Relaxed structures from a DFT study of gaseous NbMe3; name: trimethylniobium

They can include metastable forms and fragments. An ion may have rearranged or come apart. Learned potentials proposed many of the starting structures.

The neutral form of NbMe3 (3 C, 9 H and 1 Nb atoms, triplet), relaxed in ωB97X-D3(BJ):
13
pbc="F F F"
Nb 0.071 0.037 -0.001
C -1.835 -0.766 0.63
H -1.754 -1.555 1.402
H -2.443 -1.172 -0.202
H -2.418 0.064 1.078
C 0.477 2.13 0.287
H -0.31 2.728 -0.211
H 1.461 2.467 -0.084
H 0.418 2.353 1.371
C 1.405 -1.369 -0.936
H 1.646 -2.202 -0.247
H 0.926 -1.81 -1.833
H 2.356 -0.904 -1.255

The cation of NbMe3 (3 C, 9 H and 1 Nb atoms, charge +1, doublet), relaxed in ωB97X-D3(BJ):
13
pbc="F F F"
Nb 0.202 -0.174 0.522
C -1.799 -0.651 0.466
H -1.946 -1.12 1.468
H -2.056 -1.389 -0.314
H -2.46 0.229 0.383
C 0.511 1.858 0.409
H -0.422 2.439 0.308
H 1.224 2.151 -0.381
H 0.966 2.078 1.404
C 1.277 -1.197 -0.905
H 1.962 -1.817 -0.28
H 0.657 -1.866 -1.526
H 1.883 -0.54 -1.553

The anion of NbMe3 (3 C, 9 H and 1 Nb atoms, charge -1, quartet), relaxed in ωB97X-D3(BJ):
13
pbc="F F F"
Nb -0.271 0.124 -0.504
C -1.871 -0.764 0.776
H -1.51 -1.074 1.781
H -2.32 -1.664 0.302
H -2.706 -0.048 0.938
C 0.494 2.088 0.236
H -0.327 2.827 0.363
H 1.211 2.54 -0.483
H 1.018 2.015 1.213
C 1.345 -1.311 -1.067
H 1.97 -1.631 -0.206
H 0.932 -2.234 -1.529
H 2.034 -0.868 -1.82
